Relaxed structures from a DFT study of one Al atom on free-standing pristine monolayer 1T-PtSe2

They can include metastable forms and reference structures, such as a clean host or a free molecule. Learned potentials proposed many of the starting structures, and made any amorphous part.

A slab (16 Pt and 32 Se atoms), relaxed in r2SCAN+rVV10:
48
Lattice="14.737 0 0 -7.3685 12.7626 0 0 0 17" pbc="T T F"
Se 0.917 2.661 7.174
Se 4.601 2.661 7.173
Se 8.285 2.662 7.173
Se 11.97 2.66 7.173
Se -0.925 5.852 7.173
Se 2.758 5.851 7.172
Se 6.445 5.852 7.173
Se 10.126 5.852 7.174
Se -2.768 9.042 7.175
Se 0.917 9.041 7.172
Se 4.601 9.043 7.173
Se 8.286 9.041 7.175
Se -4.609 12.233 7.174
Se -0.926 12.234 7.173
Se 2.76 12.233 7.172
Se 6.443 12.234 7.174
Pt 2.759 1.598 8.5
Pt 6.443 1.598 8.501
Pt 10.127 1.598 8.5
Pt 13.812 1.598 8.501
Pt 0.917 4.788 8.501
Pt 4.601 4.789 8.498
Pt 8.285 4.788 8.501
Pt 11.97 4.788 8.499
Pt -0.925 7.979 8.5
Pt 2.759 7.979 8.499
Pt 6.443 7.979 8.501
Pt 10.127 7.979 8.502
Pt -2.767 11.17 8.5
Pt 0.917 11.169 8.497
Pt 4.601 11.17 8.5
Pt 8.285 11.17 8.5
Se 0.917 0.534 9.827
Se 4.601 0.535 9.827
Se 8.286 0.533 9.825
Se 11.968 0.535 9.827
Se -0.926 3.725 9.828
Se 2.76 3.725 9.826
Se 6.442 3.726 9.827
Se 10.128 3.724 9.827
Se -2.767 6.914 9.828
Se 0.917 6.916 9.826
Se 4.601 6.914 9.826
Se 8.284 6.915 9.828
Se -4.609 10.107 9.827
Se -0.924 10.106 9.826
Se 2.758 10.106 9.825
Se 6.443 10.106 9.827

A slab (1 Al, 16 Pt and 32 Se atoms, net moment 1 μB), relaxed in r2SCAN+rVV10:
49
Lattice="14.737 0 0 -7.3685 12.7626 0 0 0 17" pbc="T T F"
Se 4.657 2.681 6.396
Se 8.255 2.68 6.41
Se 6.446 5.849 6.391
Se 2.791 5.88 6.404
Se 10.142 5.855 6.439
Se -2.759 9.044 6.45
Se 0.911 9.039 6.446
Se 4.605 9.029 6.425
Se 8.294 9.058 6.445
Se -0.928 12.228 6.447
Se 0.895 2.648 6.457
Se 11.991 2.651 6.475
Se -0.931 5.828 6.467
Se -4.628 12.231 6.465
Se 2.764 12.23 6.453
Se 6.448 12.25 6.484
Pt 2.778 1.619 7.75
Pt 4.613 4.795 7.737
Pt 8.285 4.798 7.747
Pt 6.45 7.972 7.749
Pt -0.911 1.609 7.818
Pt 6.45 1.601 7.762
Pt 10.11 1.606 7.76
Pt 0.95 4.787 7.76
Pt 11.946 4.78 7.797
Pt -4.606 7.98 7.768
Pt -0.923 7.971 7.779
Pt 2.765 7.982 7.761
Pt -2.768 11.17 7.779
Pt 0.914 11.165 7.774
Pt 4.604 11.15 7.775
Pt 8.274 11.151 7.803
Se 8.278 0.537 9.091
Se 4.609 0.55 9.085
Se 2.8 3.738 9.075
Se 6.447 3.739 9.071
Se 10.094 3.716 9.102
Se -2.776 6.916 9.105
Se 0.937 6.911 9.088
Se 4.614 6.91 9.073
Se 8.283 6.912 9.082
Se -4.606 10.095 9.108
Se -0.926 10.102 9.103
Se 2.757 10.094 9.097
Se 6.428 10.085 9.115
Se 0.948 0.509 9.202
Se 11.943 0.509 9.199
Se -0.922 3.764 9.192
Al 13.761 1.529 10.609

A slab (1 Al, 16 Pt and 32 Se atoms, net moment 1 μB), relaxed in r2SCAN+rVV10:
49
Lattice="14.737 0 0 -7.3685 12.7626 0 0 0 17" pbc="T T F"
Se 0.894 2.651 6.41
Se 4.684 2.707 6.357
Se 8.206 2.707 6.356
Se 11.997 2.651 6.411
Se 2.763 5.85 6.403
Se 6.446 5.756 6.357
Se 10.129 5.849 6.403
Se -0.923 5.852 6.405
Se -2.763 9.04 6.405
Se 0.918 9.04 6.405
Se 4.598 9.067 6.41
Se 8.293 9.067 6.41
Se -4.627 12.214 6.41
Se -0.923 12.233 6.403
Se 2.782 12.214 6.411
Se 6.446 12.232 6.441
Pt 2.788 1.612 7.683
Pt 6.446 1.6 7.73
Pt 10.102 1.612 7.683
Pt 0.92 4.786 7.73
Pt 4.607 4.785 7.731
Pt 8.285 4.785 7.73
Pt 11.972 4.786 7.73
Pt 6.446 7.946 7.683
Pt -0.923 7.978 7.732
Pt 2.763 7.978 7.73
Pt 10.129 7.978 7.73
Pt -2.766 11.169 7.73
Pt 0.92 11.169 7.73
Pt -0.922 1.605 7.771
Pt -6.441 11.164 7.771
Pt 4.596 11.164 7.771
Se 4.599 0.546 9.037
Se 8.292 0.546 9.037
Se 2.771 3.712 9.037
Se 10.121 3.712 9.037
Se 4.618 6.911 9.037
Se 8.274 6.912 9.037
Se 0.9 0.521 9.14
Se 11.993 0.521 9.141
Se -0.923 3.744 9.076
Se 6.446 3.723 9.067
Se -2.769 6.912 9.056
Se 0.923 6.912 9.056
Se -4.588 10.094 9.076
Se -0.923 10.109 9.056
Se 2.743 10.094 9.076
Se 6.446 10.127 9.14
Al 6.447 12.232 10.644

A slab (1 Al, 16 Pt and 32 Se atoms, net moment 1 μB), relaxed in r2SCAN+rVV10:
49
Lattice="14.737 0 0 -7.3685 12.7626 0 0 0 17" pbc="T T F"
Se 0.919 2.703 6.446
Se 4.628 2.715 6.416
Se 8.288 2.702 6.391
Se 11.947 2.715 6.416
Se 6.437 5.841 6.398
Se 10.138 5.841 6.398
Se -0.922 5.901 6.445
Se 2.761 5.901 6.445
Se 0.919 9.077 6.45
Se -0.933 12.259 6.444
Se 2.771 12.26 6.444
Se -2.778 9.103 6.466
Se 4.616 9.103 6.466
Se 8.287 9.112 6.456
Se -4.621 12.261 6.475
Se 6.459 12.261 6.475
Pt 6.454 1.636 7.748
Pt 10.121 1.636 7.748
Pt 8.288 4.816 7.738
Pt -0.94 1.65 7.762
Pt 2.778 1.65 7.762
Pt -2.766 4.824 7.761
Pt 0.919 4.836 7.771
Pt 4.604 4.824 7.761
Pt -0.928 8.023 7.778
Pt 2.766 8.023 7.778
Pt 6.459 7.994 7.752
Pt 10.116 7.994 7.752
Pt -6.449 11.197 7.814
Pt -2.759 11.234 7.802
Pt 0.919 11.208 7.768
Pt 4.597 11.234 7.802
Se 4.609 0.607 9.108
Se 8.288 0.58 9.082
Se 11.965 0.607 9.108
Se -0.93 3.773 9.091
Se 2.768 3.773 9.091
Se 6.456 3.758 9.072
Se 10.119 3.758 9.072
Se -2.779 6.944 9.085
Se 4.617 6.944 9.085
Se 8.288 6.916 9.073
Se 0.919 6.959 9.101
Se -0.915 10.153 9.107
Se 2.753 10.153 9.107
Se 0.92 0.617 9.19
Se -4.578 10.132 9.194
Se 6.415 10.132 9.194
Al -6.45 11.306 10.609

A slab (1 Al, 16 Pt and 32 Se atoms, net moment 1 μB), relaxed in r2SCAN+rVV10:
49
Lattice="14.737 0 0 -7.3685 12.7626 0 0 0 17" pbc="T T F"
Pt -0.765 1.504 6.958
Se 1.172 2.916 6.991
Se 6.352 11.882 6.991
Se 11.849 2.732 7.071
Se 8.32 2.643 7.222
Se 4.591 2.666 7.219
Se 6.449 5.848 7.213
Se 10.16 5.832 7.222
Se -2.77 9.049 7.23
Se 8.276 9.049 7.218
Se -0.931 12.233 7.23
Se -4.645 12.253 7.217
Se -0.912 5.859 7.251
Se 2.75 5.882 7.262
Se 0.916 9.044 7.27
Se 4.571 9.036 7.262
Se 2.761 12.218 7.252
Pt 2.749 1.626 8.537
Pt 6.447 1.603 8.542
Pt 8.299 4.781 8.538
Pt 10.125 7.973 8.542
Pt 8.256 11.164 8.537
Pt 10.151 1.592 8.553
Pt -2.752 4.772 8.553
Pt 0.937 4.829 8.585
Pt 4.608 4.795 8.552
Pt -0.938 7.99 8.579
Pt 2.748 7.986 8.61
Pt 6.441 7.969 8.552
Pt 4.577 11.132 8.586
Pt -2.787 11.181 8.55
Pt 0.902 11.175 8.579
Al -0.915 1.591 9.298
Se 4.586 0.549 9.868
Se 8.279 0.545 9.892
Se 2.774 3.736 9.887
Se 6.455 3.727 9.864
Se 10.14 3.718 9.87
Se -2.779 6.917 9.892
Se 0.887 6.936 9.946
Se 4.613 6.909 9.899
Se 8.289 6.904 9.864
Se -4.629 10.111 9.868
Se -0.952 10.121 9.892
Se 2.727 10.121 9.946
Se 6.442 10.087 9.888
Se 1.069 0.446 10.028
Se 11.838 0.438 10.042
Se -0.908 3.887 10.04

A slab (1 Al, 16 Pt and 32 Se atoms, net moment 1 μB), relaxed in r2SCAN+rVV10:
49
Lattice="14.737 0 0 -7.3685 12.7626 0 0 0 17" pbc="T T F"
Se 7.428 11.664 6.358
Se 8.356 8.876 7.658
Se -4.43 12.255 7.658
Se 0.837 2.685 7.79
Se 4.606 2.678 7.778
Se 8.274 2.668 7.844
Se 6.431 5.839 7.778
Se 2.737 5.865 7.787
Se 4.541 9.1 7.79
Se 11.918 2.714 7.889
Se 10.132 5.846 7.853
Se -0.957 5.867 7.862
Se -2.757 9.036 7.854
Se 0.888 9.062 7.862
Se -0.918 12.232 7.852
Se 2.688 12.251 7.889
Al 6.187 12.381 8.069
Pt -6.333 11.101 8.753
Pt 2.741 1.598 9.035
Pt 6.435 7.994 9.035
Pt 6.42 1.611 9.15
Pt 0.899 4.802 9.148
Pt 4.585 4.798 9.109
Pt 2.738 7.988 9.148
Pt 10.085 1.622 9.208
Pt -0.977 1.694 9.188
Pt -2.785 4.826 9.225
Pt 8.262 4.802 9.15
Pt -0.936 7.985 9.197
Pt 10.123 7.97 9.159
Pt -2.762 11.178 9.159
Pt 0.875 11.166 9.225
Pt 4.492 11.167 9.188
Se 0.888 0.429 10.23
Se 6.52 10.183 10.23
Se 4.549 0.561 10.437
Se 2.742 3.702 10.419
Se 4.613 6.942 10.419
Se 8.236 6.947 10.437
Se -4.701 10.159 10.409
Se 8.236 0.552 10.528
Se 11.939 0.552 10.514
Se 6.408 3.745 10.463
Se 10.087 3.759 10.528
Se 0.907 6.921 10.516
Se -0.916 3.962 10.642
Se -2.771 6.956 10.552
Se 2.558 9.98 10.641
Se -0.962 10.089 10.552

A slab (1 Al, 16 Pt and 32 Se atoms, net moment 1 μB), relaxed in r2SCAN+rVV10:
49
Lattice="14.737 0 0 -7.3685 12.7626 0 0 0 17" pbc="T T F"
Se 6.538 11.452 6.712
Se 2.938 12.363 7.012
Al 12.576 0.518 7.224
Se 11.903 2.852 7.202
Se 8.262 2.675 7.346
Se 4.577 8.876 7.268
Se 8.337 8.897 7.302
Se -4.589 12.242 7.304
Se 4.585 2.654 7.377
Se 0.882 2.766 7.433
Se 6.446 5.787 7.362
Se 2.754 5.859 7.401
Se 10.148 5.87 7.426
Se -2.773 9.04 7.413
Se 0.907 9.056 7.421
Se -0.916 12.215 7.384
Se -0.921 5.908 7.479
Pt 4.625 11.042 8.474
Pt 8.277 11.101 8.523
Pt 10.126 1.625 8.592
Pt 6.449 7.912 8.645
Pt 2.731 1.595 8.674
Pt 6.439 1.597 8.687
Pt 4.593 4.766 8.71
Pt 8.29 4.771 8.709
Pt 2.763 7.986 8.725
Pt -2.782 11.186 8.696
Pt 0.911 11.176 8.722
Pt -0.93 1.826 8.785
Pt -2.758 4.866 8.809
Pt 0.929 4.855 8.782
Pt -4.603 7.986 8.758
Pt -0.928 8.024 8.776
Se 0.801 0.487 9.831
Se 12 0.484 9.88
Se 6.424 10.071 9.871
Se 4.58 0.545 10.007
Se 8.349 0.559 9.957
Se 2.757 3.707 10.05
Se 6.442 3.708 10.031
Se 10.12 3.675 10.031
Se 4.614 6.902 10.025
Se 8.273 6.899 10.039
Se -4.671 10.174 10.005
Se 2.825 10.183 9.955
Se -2.763 6.978 10.129
Se 0.928 6.99 10.116
Se -1.011 10.122 10.099
Se -0.902 4.045 10.288

A slab (1 Al, 16 Pt and 32 Se atoms, net moment 1 μB), relaxed in r2SCAN+rVV10:
49
Lattice="14.737 0 0 -7.3685 12.7626 0 0 0 17" pbc="T T F"
Al 11.973 0.533 6.358
Se 11.972 2.637 7.856
Se 0.938 2.671 7.922
Se 4.603 2.655 7.941
Se 8.269 2.67 7.922
Se 2.757 5.853 7.941
Se 6.449 5.852 7.941
Se -2.766 9.041 7.932
Se 4.603 9.02 7.922
Se 2.783 12.245 7.855
Se 6.425 12.244 7.855
Se -0.937 5.853 7.961
Se 10.143 5.853 7.961
Se 0.909 9.051 7.961
Se 8.297 9.051 7.961
Se -4.612 12.218 7.961
Se -0.919 12.218 7.961
Pt -0.915 1.601 9.226
Pt 10.122 1.601 9.226
Pt 4.603 11.16 9.226
Pt 2.76 1.595 9.268
Pt 6.446 1.595 9.267
Pt -2.766 4.818 9.315
Pt 0.918 4.787 9.268
Pt 4.603 4.787 9.265
Pt 8.288 4.787 9.268
Pt -4.604 7.979 9.268
Pt -0.927 7.979 9.268
Pt 2.76 7.979 9.267
Pt 6.446 7.979 9.267
Pt -6.423 11.152 9.315
Pt -2.765 11.164 9.268
Pt 0.891 11.152 9.314
Se 0.899 0.55 10.587
Se 4.603 0.531 10.595
Se 8.307 0.549 10.586
Se 11.972 0.533 10.556
Se -0.918 3.697 10.587
Se 2.762 3.724 10.593
Se 6.444 3.724 10.592
Se 10.124 3.696 10.587
Se 0.917 6.915 10.595
Se 4.603 6.912 10.592
Se 8.289 6.915 10.595
Se -2.765 7.006 10.641
Se -4.527 10.058 10.641
Se -1.006 10.057 10.642
Se 2.785 10.114 10.586
Se 6.42 10.113 10.587

A slab (1 Al, 16 Pt and 32 Se atoms, net moment 1 μB), relaxed in r2SCAN+rVV10:
49
Lattice="14.737 0 0 -7.3685 12.7626 0 0 0 17" pbc="T T F"
Se 5.473 11.651 6.357
Se 4.531 8.872 7.656
Se 2.582 12.257 7.656
Se 4.617 2.668 7.844
Se 8.285 2.678 7.777
Se 12.054 2.686 7.791
Se 6.459 5.839 7.777
Se 10.154 5.865 7.787
Se 8.35 9.1 7.787
Se 0.973 2.715 7.889
Se 2.757 5.846 7.853
Se -0.89 5.867 7.862
Se 0.91 9.037 7.855
Se -2.733 9.063 7.862
Se -0.928 12.232 7.853
Se -4.531 12.253 7.888
Al 6.7 12.379 8.074
Pt 4.485 11.099 8.748
Pt 10.149 1.598 9.035
Pt 6.455 7.995 9.032
Pt 6.471 1.612 9.149
Pt -2.745 4.802 9.149
Pt 4.629 4.802 9.149
Pt 8.305 4.798 9.108
Pt -4.585 7.989 9.147
Pt 2.807 1.623 9.208
Pt -0.867 1.694 9.188
Pt 0.938 4.826 9.226
Pt -0.911 7.985 9.198
Pt 2.766 7.969 9.159
Pt -6.337 11.167 9.185
Pt -2.721 11.167 9.225
Pt 0.915 11.178 9.159
Se 12.003 0.427 10.227
Se 6.369 10.184 10.227
Se 8.341 0.561 10.437
Se 10.148 3.702 10.419
Se 4.655 6.947 10.436
Se 8.277 6.943 10.417
Se 2.857 10.16 10.408
Se 0.954 0.551 10.513
Se 4.656 0.553 10.528
Se 6.483 3.746 10.461
Se 2.804 3.759 10.528
Se -2.755 6.922 10.516
Se -0.931 3.963 10.643
Se 0.924 6.956 10.553
Se -4.406 9.982 10.64
Se -0.885 10.088 10.553

A slab (1 Al, 16 Pt and 32 Se atoms, net moment 1 μB), relaxed in r2SCAN+rVV10:
49
Lattice="14.737 0 0 -7.3685 12.7626 0 0 0 17" pbc="T T F"
Se -2.895 8.706 6.992
Pt -2.645 11.089 6.959
Se -0.706 12.497 6.992
Se -4.768 12.315 7.072
Se 0.913 2.653 7.222
Se 11.939 2.669 7.213
Se -0.971 5.869 7.218
Se 2.719 5.869 7.23
Se 0.845 9.074 7.217
Se 4.558 9.053 7.23
Se 2.713 12.249 7.218
Se 6.44 12.226 7.222
Se 4.578 2.679 7.251
Se 8.239 2.702 7.261
Se 6.405 5.864 7.269
Se 10.061 5.857 7.261
Se 8.25 9.039 7.251
Pt 13.788 1.601 8.538
Pt 0.878 4.794 8.543
Pt -0.991 7.985 8.537
Pt 0.87 11.209 8.537
Pt 4.568 11.186 8.543
Pt 2.738 1.593 8.553
Pt 6.427 1.649 8.585
Pt 10.098 1.616 8.551
Pt 4.552 4.81 8.578
Pt 8.238 4.806 8.609
Pt 11.931 4.79 8.551
Pt 2.703 8.001 8.55
Pt 6.392 7.996 8.578
Pt 10.067 7.953 8.585
Pt 8.271 11.176 8.553
Al -2.794 11.175 9.299
Se 0.892 0.539 9.87
Se 11.944 0.548 9.864
Se 8.264 0.556 9.887
Se -0.959 3.725 9.864
Se 2.71 3.737 9.892
Se 10.102 3.73 9.898
Se 6.378 3.756 9.945
Se -2.806 6.908 9.887
Se 0.86 6.932 9.868
Se 4.538 6.942 9.892
Se 8.217 6.942 9.945
Se 2.708 10.132 9.868
Se 6.399 10.127 9.892
Se 4.582 0.708 10.041
Se -4.778 10.022 10.041
Se -0.809 10.029 10.028

A slab (1 Al, 16 Pt and 32 Se atoms, net moment 1 μB), relaxed in r2SCAN+rVV10:
49
Lattice="14.737 0 0 -7.3685 12.7626 0 0 0 17" pbc="T T F"
Se -4.518 11.588 6.781
Al 1.284 0.504 7.025
Se 6.46 12.268 7.09
Se 0.898 2.826 7.173
Se 8.243 8.896 7.336
Se 4.62 2.747 7.408
Se 8.279 2.66 7.42
Se 11.931 2.692 7.378
Se 10.128 5.813 7.418
Se -2.733 8.963 7.385
Se 0.903 9.049 7.438
Se -0.917 12.241 7.371
Se -0.884 5.866 7.504
Se 2.735 5.881 7.515
Se 6.416 5.851 7.458
Se 4.586 9.065 7.468
Se 2.766 12.206 7.453
Pt 8.288 11.067 8.511
Pt -0.933 1.622 8.594
Pt -2.777 11.133 8.638
Pt 6.432 1.602 8.72
Pt 10.127 1.6 8.736
Pt 2.779 1.743 8.668
Pt 10.122 7.94 8.706
Pt 0.895 11.183 8.742
Pt 4.591 4.823 8.818
Pt 8.276 4.776 8.756
Pt 11.97 4.78 8.758
Pt -0.929 8.001 8.789
Pt 2.75 8.014 8.783
Pt 6.433 7.975 8.771
Pt 4.577 11.172 8.807
Pt 0.916 4.863 8.905
Se 0.963 0.498 9.846
Se 4.507 0.529 9.918
Se -4.657 10.108 9.932
Se 12.04 0.575 10.002
Se 6.507 10.173 10.007
Se 8.273 0.542 10.059
Se -0.937 3.653 10.06
Se 6.443 3.709 10.094
Se 10.123 3.717 10.075
Se -2.78 6.914 10.085
Se 8.291 6.906 10.077
Se 4.581 6.965 10.14
Se -0.952 10.152 10.078
Se 2.757 3.875 10.219
Se 0.922 7.101 10.207
Se 2.607 10.061 10.175

A slab (1 Al, 16 Pt and 32 Se atoms, net moment 1 μB), relaxed in r2SCAN+rVV10:
49
Lattice="14.737 0 0 -7.3685 12.7626 0 0 0 17" pbc="T T F"
Se 4.763 2.75 6.794
Se 8.177 2.772 6.827
Se -4.477 12.311 6.781
Se 0.85 2.636 6.943
Se -0.932 5.852 6.926
Se 2.753 5.863 6.916
Se 6.472 5.899 6.924
Se 10.13 5.868 6.943
Se -2.779 9.035 6.907
Se 0.914 9.034 6.923
Se -0.889 12.276 6.859
Se 12.044 2.621 7.001
Se 2.85 12.212 6.992
Se 4.582 9.085 7.069
Se 8.237 9.125 7.087
Se 6.438 12.176 7.157
Pt 2.826 1.636 8.095
Pt 6.472 1.625 8.216
Pt 10.121 1.62 8.195
Pt 0.912 4.784 8.244
Pt 4.62 4.803 8.213
Pt -0.939 7.981 8.245
Pt -2.739 11.197 8.181
Pt 0.91 11.177 8.229
Pt -2.763 4.791 8.266
Pt 8.288 4.815 8.261
Pt -4.609 7.992 8.282
Pt 2.724 7.964 8.295
Pt -6.31 11.226 8.336
Pt -0.906 1.618 8.41
Pt 6.409 7.971 8.364
Pt 4.513 11.117 8.49
Se 4.618 0.57 9.485
Se 8.299 0.559 9.531
Se 2.793 3.696 9.498
Se 10.11 3.706 9.55
Se -0.937 10.13 9.542
Se 6.444 3.739 9.563
Se -0.916 3.776 9.625
Se 4.551 6.847 9.616
Se -2.769 6.921 9.581
Se 0.885 6.897 9.583
Se 8.299 6.913 9.631
Se -4.521 10.133 9.594
Se 2.611 10.069 9.665
Se 1.051 0.634 9.837
Se 12.004 0.538 9.913
Al 6.601 11.905 9.964
Se 5.932 9.708 10.219

A slab (1 Al, 16 Pt and 32 Se atoms, net moment 1 μB), relaxed in r2SCAN+rVV10:
49
Lattice="14.737 0 0 -7.3685 12.7626 0 0 0 17" pbc="T T F"
Se 4.637 8.902 6.972
Se 2.646 12.335 6.959
Se 6.628 12.335 6.959
Se 0.947 2.708 7.109
Se 4.637 2.727 7.108
Se 8.326 2.708 7.108
Se 12.005 2.683 7.13
Se -0.897 5.879 7.137
Se 2.789 5.907 7.132
Se 6.485 5.907 7.132
Se 10.171 5.879 7.136
Se -2.731 9.065 7.102
Se 0.936 9.071 7.112
Se 8.338 9.07 7.112
Se -4.571 12.304 7.054
Se -0.893 12.304 7.054
Al 4.637 11.194 7.701
Pt -0.896 1.612 8.447
Pt 2.797 1.649 8.422
Pt 6.476 1.649 8.422
Pt 10.17 1.612 8.447
Pt -4.564 8.012 8.449
Pt -0.899 8.012 8.449
Pt -6.371 11.208 8.415
Pt -2.731 11.219 8.39
Pt 0.908 11.208 8.415
Pt -2.732 4.809 8.462
Pt 0.946 4.824 8.458
Pt 4.637 4.846 8.45
Pt 8.327 4.824 8.458
Pt 2.776 8.038 8.463
Pt 6.498 8.037 8.463
Se 0.965 0.561 9.749
Se 4.637 0.571 9.731
Se 8.309 0.561 9.749
Se -4.553 10.165 9.738
Se -0.91 10.165 9.738
Se -0.89 3.722 9.779
Se 10.164 3.723 9.778
Se 2.798 3.766 9.77
Se 6.475 3.766 9.77
Se -2.731 6.944 9.787
Se 0.954 6.962 9.782
Se 4.637 6.992 9.783
Se 8.32 6.962 9.782
Se 12.005 0.71 9.929
Se 2.447 10.047 10.008
Se 6.827 10.047 10.009
Pt 4.638 11.022 10.041

A slab (1 Al, 16 Pt and 32 Se atoms, net moment 1 μB), relaxed in r2SCAN+rVV10:
49
Lattice="14.737 0 0 -7.3685 12.7626 0 0 0 17" pbc="T T F"
Se 4.736 2.773 6.827
Se 8.151 2.752 6.795
Se 2.655 12.314 6.782
Se 12.064 2.638 6.943
Se -0.891 5.855 6.926
Se 2.783 5.87 6.942
Se 6.441 5.9 6.923
Se 10.16 5.866 6.916
Se -2.738 9.036 6.923
Se 0.955 9.038 6.906
Se -0.934 12.278 6.859
Se 0.87 2.624 7.001
Se -4.675 12.214 6.994
Se 4.676 9.129 7.085
Se 8.332 9.089 7.068
Se 6.475 12.18 7.16
Pt 10.089 1.639 8.095
Pt 2.793 1.623 8.195
Pt 6.442 1.627 8.216
Pt -2.736 4.787 8.244
Pt 8.294 4.806 8.212
Pt -0.885 7.984 8.244
Pt -2.734 11.18 8.229
Pt 0.916 11.199 8.181
Pt 0.94 4.794 8.266
Pt 4.625 4.817 8.26
Pt -4.548 7.967 8.295
Pt 2.785 7.995 8.281
Pt 4.486 11.228 8.336
Pt -0.917 1.621 8.412
Pt 6.505 7.974 8.363
Pt -6.337 11.119 8.492
Se 4.614 0.562 9.532
Se 8.296 0.573 9.486
Se 2.803 3.709 9.549
Se 10.12 3.699 9.498
Se -0.886 10.133 9.543
Se 6.47 3.742 9.563
Se -0.908 3.779 9.626
Se 8.361 6.85 9.615
Se -2.709 6.899 9.583
Se 0.946 6.924 9.58
Se 4.614 6.916 9.63
Se 2.697 10.135 9.594
Se -4.435 10.072 9.665
Se 11.861 0.638 9.84
Se 0.907 0.541 9.917
Al 6.311 11.91 9.968
Se 6.977 9.712 10.218

A slab (1 Al, 16 Pt and 32 Se atoms, net moment 1 μB), relaxed in r2SCAN+rVV10:
49
Lattice="14.737 0 0 -7.3685 12.7626 0 0 0 17" pbc="T T F"
Se 8.321 2.7 6.447
Se 11.938 2.7 6.447
Se -0.713 12.36 6.359
Se 6.236 12.36 6.358
Se 0.91 2.729 6.472
Se 4.612 2.729 6.472
Se 2.761 5.908 6.537
Se -4.608 12.285 6.486
Se 2.761 12.261 6.483
Se -0.926 5.926 6.563
Se 6.448 5.926 6.563
Se 10.13 5.974 6.592
Se 0.891 9.061 6.58
Se 4.632 9.061 6.58
Se -2.87 9.03 6.769
Se 8.393 9.031 6.77
Pt -0.947 1.648 7.775
Pt 6.469 1.648 7.775
Pt 10.13 1.626 7.802
Pt 2.761 1.663 7.793
Pt -2.755 4.803 7.841
Pt 0.919 4.831 7.85
Pt 8.278 4.803 7.842
Pt -6.507 11.279 7.813
Pt -2.708 11.279 7.812
Pt 4.603 4.831 7.85
Pt 2.761 8.013 7.891
Pt 0.922 11.208 7.852
Pt 4.601 11.208 7.851
Pt -0.932 8.01 7.964
Pt 6.454 8.01 7.965
Pt 10.13 7.858 8.247
Al -4.607 10.421 8.933
Se 0.898 0.621 9.111
Se 4.624 0.621 9.111
Se 8.285 0.585 9.138
Se 11.974 0.585 9.138
Se -0.92 3.734 9.147
Se 6.443 3.734 9.148
Se 10.13 3.728 9.146
Se 2.761 3.754 9.156
Se 0.936 6.936 9.222
Se 4.586 6.935 9.222
Se 2.761 10.147 9.212
Se -0.942 10.203 9.21
Se 6.464 10.202 9.21
Se -2.656 6.787 9.341
Se 8.178 6.787 9.342
Se -4.607 8.985 10.642

A slab (1 Al, 16 Pt and 32 Se atoms, net moment 1 μB), relaxed in r2SCAN+rVV10:
49
Lattice="14.737 0 0 -7.3685 12.7626 0 0 0 17" pbc="T T F"
Pt 2.761 1.712 6.959
Se 0.572 2.688 6.992
Se 4.951 2.688 6.992
Se -4.607 12.024 7.071
Se 2.761 5.743 7.216
Se -0.922 5.772 7.218
Se 6.444 5.772 7.218
Se 10.13 5.79 7.212
Se -2.766 9.012 7.222
Se 0.923 8.968 7.229
Se 4.6 8.968 7.229
Se 8.288 9.012 7.222
Se 8.308 2.569 7.261
Se 11.951 2.569 7.261
Se -0.911 12.173 7.25
Se 2.761 12.163 7.268
Se 6.433 12.173 7.25
Pt 0.9 4.697 8.537
Pt 4.622 4.697 8.537
Pt -0.929 7.911 8.542
Pt 2.761 7.888 8.55
Pt 6.452 7.911 8.542
Pt 10.13 7.925 8.538
Pt 6.49 1.527 8.585
Pt 10.13 1.516 8.609
Pt 13.769 1.527 8.585
Pt 8.297 4.723 8.551
Pt 11.962 4.723 8.551
Pt -2.772 11.123 8.553
Pt 0.922 11.085 8.578
Pt 4.6 11.085 8.578
Pt 8.294 11.123 8.553
Al 2.761 1.541 9.299
Se 8.291 0.43 9.945
Se 11.969 0.43 9.945
Se -0.94 3.664 9.887
Se 6.462 3.664 9.887
Se 10.13 3.669 9.897
Se 0.913 6.827 9.867
Se 4.609 6.827 9.867
Se -2.773 6.855 9.863
Se 8.295 6.855 9.863
Se -0.928 10.026 9.891
Se 2.761 10.007 9.891
Se 6.451 10.026 9.891
Se -4.607 10.051 9.87
Se 0.77 0.399 10.041
Se 4.752 0.399 10.041
Se 2.761 3.833 10.028

A slab (16 Pt and 32 Se atoms), relaxed in r2SCAN+rVV10:
48
Lattice="14.737 0 0 -7.3685 12.7626 0 0 0 17" pbc="T T F"
Pt 13.814 1.595 7.038
Se 1.117 2.775 6.987
Se 11.775 2.775 6.988
Se 6.446 12.001 6.987
Se 4.591 2.67 7.201
Se 8.3 2.67 7.2
Se -0.923 5.835 7.206
Se 2.764 5.836 7.2
Se 10.127 5.836 7.2
Se 6.445 5.851 7.229
Se -2.764 9.043 7.221
Se 0.917 9.043 7.221
Se 4.617 9.047 7.201
Se 8.273 9.047 7.201
Se -4.622 12.24 7.207
Se -0.923 12.23 7.221
Se 2.775 12.24 7.207
Pt 2.727 1.596 8.544
Pt 6.445 1.594 8.539
Pt 10.164 1.596 8.544
Pt -2.748 4.759 8.544
Pt 0.902 4.759 8.543
Pt 4.597 4.784 8.548
Pt 8.294 4.784 8.548
Pt -4.605 7.979 8.539
Pt -0.923 7.966 8.542
Pt 2.759 7.979 8.539
Pt 6.445 7.985 8.548
Pt -6.466 11.198 8.544
Pt -2.776 11.175 8.543
Pt 0.929 11.175 8.543
Pt 4.62 11.198 8.544
Se 4.579 0.538 9.868
Se 8.311 0.538 9.868
Se 2.744 3.714 9.871
Se 6.445 3.717 9.865
Se 10.146 3.714 9.871
Se -2.757 6.892 9.868
Se 0.91 6.892 9.868
Se 4.597 6.918 9.866
Se 8.294 6.918 9.865
Se -4.623 10.123 9.868
Se -0.923 10.105 9.87
Se 2.776 10.123 9.868
Se 6.445 10.124 9.872
Se 1.16 0.393 10.012
Se 11.73 0.393 10.013
Se -0.923 4.003 10.012
